Relaxed crystal structures

Si2Se (Cmcm), relaxed in rev-vdW-DF2:
{"group": "Cmcm", "cell": {"a": 3.923, "b": 19.28, "c": 3.632}, "sites": [["Si", "4c", 0, 0.0375, 0.25], ["Si", "4c", 0, 0.606, 0.25], ["Se", "4c", 0, 0.3171, 0.25]]}

Si2Se (Pmmn), relaxed in rev-vdW-DF2:
{"group": "Pmmn", "origin": 2, "cell": {"a": 3.901, "b": 5.547, "c": 6.088}, "sites": [["Si", "4e", 0.25, 0.5375, 0.1072], ["Se", "2a", 0.25, 0.25, 0.389]]}

SiSe (Pnma), relaxed in rev-vdW-DF2:
{"group": "Pnma", "cell": {"a": 11.026, "b": 3.638, "c": 4.29}, "sites": [["Si", "4c", 0.0332, 0.25, 0.1834], ["Se", "4c", 0.8578, 0.25, 0.5087]]}

GeSe (Pnma), no spin, relaxed in rev-vdW-DF2:
{"group": "Pnma", "cell": {"a": 10.986, "b": 3.886, "c": 4.402}, "sites": [["Ge", "4c", 0.1231, 0.25, 0.1131], ["Se", "4c", 0.8547, 0.25, 0.4952]]}
